Relaxed structures: Pnma LaFeO3(100) on F-43m BeTe(110)

1 cell of LaFeO3(100) on 2 of BeTe(110), with [001] along [001]; the film is strained by +2.1% and +2.0% in the plane and −1.6% along its normal. The learned potential PET-MAD placed the film on the substrate, for up to three pairs of terminations. DFT then relaxed up to 6 Å on each side of the interface, with the rest of the substrate held and the rest of the film rigid, and the same atoms of each slab alone.

The interface (20 Be, 14 Fe, 14 La, 42 O and 20 Te atoms), relaxed in r2SCAN+rVV10:
110
Lattice="0 5.6448 0 -7.983 0 0 0 0 51.2" pbc="T T F"
Te -7.978 1.301 6.631
Te -3.986 1.301 6.631
Be -5.982 2.413 7.272
Be -1.99 2.413 7.272
Be -7.981 0.013 8.712
Be -3.989 0.013 8.712
Te -5.985 4.237 8.795
Te -1.993 4.237 8.795
Te -7.981 1.399 10.759
Te -3.989 1.399 10.759
Be -5.985 2.812 10.786
Be -1.994 2.812 10.786
Be -3.991 0 12.756
Be 0 0 12.756
Te -5.987 4.234 12.756
Te -1.996 4.234 12.756
Te -3.991 1.411 14.752
Te 0 1.411 14.752
Be -5.987 2.822 14.752
Be -1.996 2.822 14.752
Be -3.991 0 16.747
Be 0 0 16.747
Te -5.987 4.234 16.747
Te -1.996 4.234 16.747
Te -3.991 1.411 18.743
Te 0 1.411 18.743
Be -5.987 2.822 18.743
Be -1.996 2.822 18.743
Be -7.978 0.001 20.74
Be -3.998 0.001 20.74
Te -5.988 4.236 20.723
Te -1.997 4.248 20.707
Te -3.993 1.423 22.725
Te -0.001 1.422 22.725
Be -5.989 2.846 22.72
Be -1.996 2.821 22.662
Te -1.997 4.149 24.669
Te -5.988 4.25 24.72
Be -3.911 0.144 24.833
Be -0.081 0.143 24.834
O -3.866 0.912 26.179
O -0.126 0.912 26.18
La -5.986 2.04 27.184
La -1.997 2.224 27.381
Fe -3.934 5.095 27.471
Fe -0.059 5.095 27.47
O -1.996 4.794 27.732
O -5.988 5.382 27.721
O -7.789 3.304 28.218
O -4.182 3.303 28.215
O -3.786 0.684 28.961
O -0.209 0.683 28.962
Fe -3.972 2.37 30.002
Fe -0.019 2.367 29.997
O -1.992 2.707 29.966
La -5.992 5.253 30.048
O -5.988 2.045 30.121
La -2 5.205 30.205
O -7.726 3.961 31.18
O -4.256 3.974 31.165
O -0.282 1.127 31.599
O -3.688 1.157 31.591
La -5.993 2.398 32.639
O -2.026 4.803 32.699
Fe -7.982 5.193 32.772
Fe -3.99 5.191 32.772
O -5.956 5.576 32.843
La -1.988 2.342 32.904
O -7.699 3.608 33.942
O -4.288 3.579 33.949
O -3.708 0.787 34.327
O -0.301 0.756 34.321
O -1.965 2.754 35.427
La -5.979 5.162 35.369
Fe -7.981 2.369 35.499
Fe -3.991 2.369 35.5
O -6.018 1.981 35.569
La -2.002 5.223 35.633
O -4.274 3.948 36.672
O -7.678 3.98 36.68
O -3.688 1.157 37.047
O -0.282 1.127 37.055
La -5.993 2.398 38.096
O -2.026 4.803 38.155
Fe -7.982 5.193 38.229
Fe -3.99 5.191 38.228
O -5.956 5.576 38.299
La -1.988 2.342 38.361
O -7.699 3.608 39.398
O -4.288 3.579 39.405
O -3.688 0.794 39.77
O -0.29 0.8 39.761
La -5.98 5.189 40.774
O -5.993 1.972 40.976
Fe -7.962 2.359 40.959
Fe -4.012 2.354 40.954
O -1.989 2.717 40.975
La -1.994 5.272 41.098
O -7.678 3.983 41.981
O -4.287 3.98 41.982
O -3.74 1.131 42.602
O -0.251 1.126 42.612
O -2.003 4.93 43.491
Fe -7.876 5.048 43.549
La -5.985 2.442 43.58
Fe -4.089 5.044 43.55
O -5.983 5.622 43.658
La -1.997 2.595 43.766
O -7.879 3.481 44.594
O -4.098 3.473 44.598

The strained slab of Pnma LaFeO3(100) alone (14 Fe, 14 La and 42 O atoms), relaxed in r2SCAN+rVV10:
70
Lattice="0 5.6448 0 -7.983 0 0 0 0 32" pbc="T T F"
O -3.885 1.306 6.899
O -0.108 1.309 6.901
La -5.986 2.174 7.735
O -1.995 4.784 7.785
La -1.998 2.344 7.917
Fe -3.895 5.344 7.89
Fe -0.098 5.346 7.89
O -5.99 5.452 7.981
O -7.728 3.569 8.883
O -4.244 3.568 8.877
O -3.689 0.725 9.486
O -0.308 0.724 9.487
La -5.991 5.12 10.388
O -5.989 1.972 10.527
Fe -3.982 2.389 10.523
Fe -0.009 2.387 10.518
O -1.992 2.774 10.496
La -2.001 5.189 10.722
O -7.674 3.938 11.721
O -4.308 3.95 11.707
O -0.281 1.129 12.098
O -3.687 1.16 12.091
La -5.992 2.4 13.139
O -2.025 4.805 13.198
Fe -7.981 5.195 13.272
Fe -3.989 5.193 13.272
O -5.955 5.579 13.342
La -1.987 2.345 13.404
O -7.698 3.61 14.441
O -4.287 3.581 14.448
O -3.707 0.79 14.827
O -0.299 0.758 14.82
O -1.964 2.756 15.927
La -5.977 5.164 15.869
Fe -7.98 2.372 15.999
Fe -3.99 2.371 15.999
O -6.017 1.983 16.068
La -2.001 5.225 16.132
O -7.677 3.982 17.18
O -4.273 3.95 17.172
O -3.687 1.16 17.547
O -0.281 1.129 17.555
La -5.992 2.4 18.595
O -2.025 4.805 18.655
Fe -7.981 5.195 18.728
Fe -3.989 5.193 18.728
O -5.955 5.579 18.799
La -1.987 2.345 18.86
O -7.698 3.61 19.898
O -4.287 3.581 19.905
O -3.687 0.797 20.27
O -0.289 0.802 20.26
La -5.979 5.192 21.274
O -5.992 1.974 21.476
Fe -7.961 2.361 21.459
Fe -4.011 2.356 21.454
O -1.988 2.719 21.474
La -1.993 5.275 21.598
O -7.676 3.986 22.481
O -4.285 3.982 22.481
O -3.739 1.133 23.102
O -0.25 1.128 23.111
O -2.002 4.933 23.991
Fe -4.088 5.046 24.05
Fe -7.875 5.05 24.049
La -5.984 2.444 24.079
O -5.981 5.624 24.158
La -1.996 2.598 24.266
O -7.878 3.483 25.093
O -4.097 3.475 25.097

The interface (20 Be, 14 Fe, 14 La, 42 O and 20 Te atoms), relaxed in r2SCAN+rVV10:
110
Lattice="0 5.6448 0 -7.983 0 0 0 0 51.2" pbc="T T F"
Te -7.978 1.301 6.537
Te -3.986 1.301 6.537
Be -5.982 2.413 7.178
Be -1.99 2.413 7.178
Be -7.981 0.013 8.618
Be -3.989 0.013 8.618
Te -5.985 4.237 8.701
Te -1.993 4.237 8.701
Te -7.981 1.399 10.665
Te -3.989 1.399 10.665
Be -5.985 2.812 10.691
Be -1.994 2.812 10.691
Be -3.991 0 12.662
Be 0 0 12.662
Te -5.987 4.234 12.662
Te -1.996 4.234 12.662
Te -3.991 1.411 14.657
Te 0 1.411 14.657
Be -5.987 2.822 14.657
Be -1.996 2.822 14.657
Be -3.991 0 16.653
Be 0 0 16.653
Te -5.987 4.234 16.653
Te -1.996 4.234 16.653
Te -3.991 1.411 18.649
Te 0 1.411 18.649
Be -5.987 2.822 18.649
Be -1.996 2.822 18.649
Te -5.988 4.23 20.61
Te -1.998 4.226 20.616
Be -3.991 5.635 20.652
Be -0.003 5.634 20.651
Be -5.99 2.757 22.532
Be -1.997 2.767 22.551
Te -3.993 1.379 22.656
Te -0.003 1.378 22.655
Te -5.99 4.112 24.5
Te -1.999 4.126 24.531
Be -7.935 0.033 24.774
Be -4.048 0.033 24.775
O -7.882 0.611 26.202
O -4.102 0.611 26.203
Fe -7.926 2.135 27.376
Fe -4.061 2.135 27.376
La -2 5.22 27.384
La -5.994 5.043 27.47
O -2.002 1.94 27.62
O -5.992 2.472 27.605
O -3.811 3.874 28.326
O -0.187 3.876 28.32
O -7.777 0.936 28.926
O -4.213 0.936 28.927
La -2.007 2.135 29.972
O -5.989 4.583 30.02
Fe -7.967 4.937 30.043
Fe -4.019 4.94 30.039
O -2.002 5.292 30.107
La -5.998 2.116 30.166
O -0.291 3.34 31.178
O -3.719 3.353 31.195
O -7.685 0.516 31.588
O -4.279 0.546 31.597
La -2.008 4.92 32.637
O -6.024 2.515 32.696
O -1.971 1.742 32.84
Fe -3.997 2.125 32.77
Fe -0.004 2.127 32.77
La -5.985 4.976 32.902
O -3.714 3.71 33.939
O -0.303 3.739 33.947
O -7.705 0.886 34.325
O -4.298 0.917 34.318
La -1.993 2.156 35.367
O -5.963 4.564 35.425
Fe -3.996 4.949 35.497
Fe -0.005 4.949 35.497
La -6 2.095 35.63
O -2.032 5.337 35.566
O -3.692 3.338 36.678
O -0.289 3.37 36.67
O -7.685 0.516 37.045
O -4.279 0.546 37.053
La -2.008 4.92 38.093
Fe -3.997 2.125 38.226
Fe -0.004 2.127 38.226
O -6.024 2.515 38.153
O -1.971 1.742 38.297
La -5.985 4.976 38.358
O -3.714 3.71 39.396
O -0.303 3.739 39.403
O -7.652 0.844 39.645
O -4.357 0.891 39.796
La -1.878 2.191 40.88
Fe -3.991 4.912 40.87
Fe -0.062 5.007 40.913
O -5.955 4.617 41.01
O -2.122 5.424 40.976
La -6.015 2.082 41.111
O -3.742 3.335 42.018
O -7.793 0.829 42.125
O -0.389 3.691 42.22
O -4.297 0.656 42.901
Fe -3.813 2.294 43.647
La -2.067 4.9 43.578
O -1.918 1.888 43.685
La -6.088 4.752 43.713
Fe -0.054 1.64 43.8
O -6.39 2.464 43.774
O -3.946 3.813 44.644
O -0.042 5.632 44.697

The strained slab of Pnma LaFeO3(100) alone (14 Fe, 14 La and 42 O atoms), relaxed in r2SCAN+rVV10:
70
Lattice="0 5.6448 0 -7.983 0 0 0 0 32" pbc="T T F"
O -7.88 0.364 6.848
O -4.102 0.364 6.851
O -5.992 2.534 7.733
La -1.997 5.141 7.684
Fe -7.891 1.972 7.837
Fe -4.094 1.971 7.838
O -1.998 1.865 7.93
La -5.994 4.972 7.866
O -3.74 3.746 8.83
O -0.256 3.751 8.828
O -7.684 0.948 9.435
O -4.303 0.949 9.437
La -2.004 2.198 10.336
O -5.987 4.544 10.445
Fe -7.978 4.929 10.472
Fe -4.004 4.932 10.467
O -2.002 5.348 10.476
La -5.997 2.129 10.671
O -3.687 3.38 11.669
O -0.321 3.369 11.655
O -7.684 0.513 12.04
O -4.278 0.544 12.048
O -6.023 2.513 13.148
La -2.007 4.918 13.088
Fe -3.995 2.123 13.221
Fe -0.003 2.125 13.221
O -1.969 1.74 13.292
La -5.984 4.973 13.353
O -3.712 3.708 14.391
O -0.301 3.737 14.398
O -7.704 0.884 14.776
O -4.297 0.915 14.77
La -1.992 2.154 15.818
O -5.961 4.562 15.876
Fe -3.994 4.946 15.948
Fe -0.004 4.947 15.948
O -2.031 5.335 16.017
La -5.998 2.093 16.081
O -3.691 3.336 17.129
O -0.288 3.368 17.121
O -7.684 0.513 17.496
O -4.278 0.544 17.504
La -2.007 4.918 18.545
O -6.023 2.513 18.604
O -1.969 1.74 18.748
Fe -3.995 2.123 18.677
Fe -0.003 2.125 18.677
La -5.984 4.973 18.81
O -3.712 3.708 19.847
O -0.301 3.737 19.854
O -7.651 0.842 20.097
O -4.356 0.889 20.247
La -1.877 2.188 21.331
Fe -3.99 4.91 21.321
Fe -0.06 5.005 21.364
O -2.12 5.422 21.427
O -5.954 4.615 21.462
La -6.014 2.079 21.562
O -3.741 3.333 22.469
O -7.792 0.827 22.576
O -0.388 3.688 22.671
O -4.296 0.654 23.352
La -2.065 4.898 24.029
O -1.917 1.886 24.136
Fe -3.811 2.291 24.098
O -6.389 2.461 24.225
La -6.087 4.75 24.165
Fe -0.053 1.638 24.252
O -3.945 3.811 25.096
O -0.041 5.63 25.149
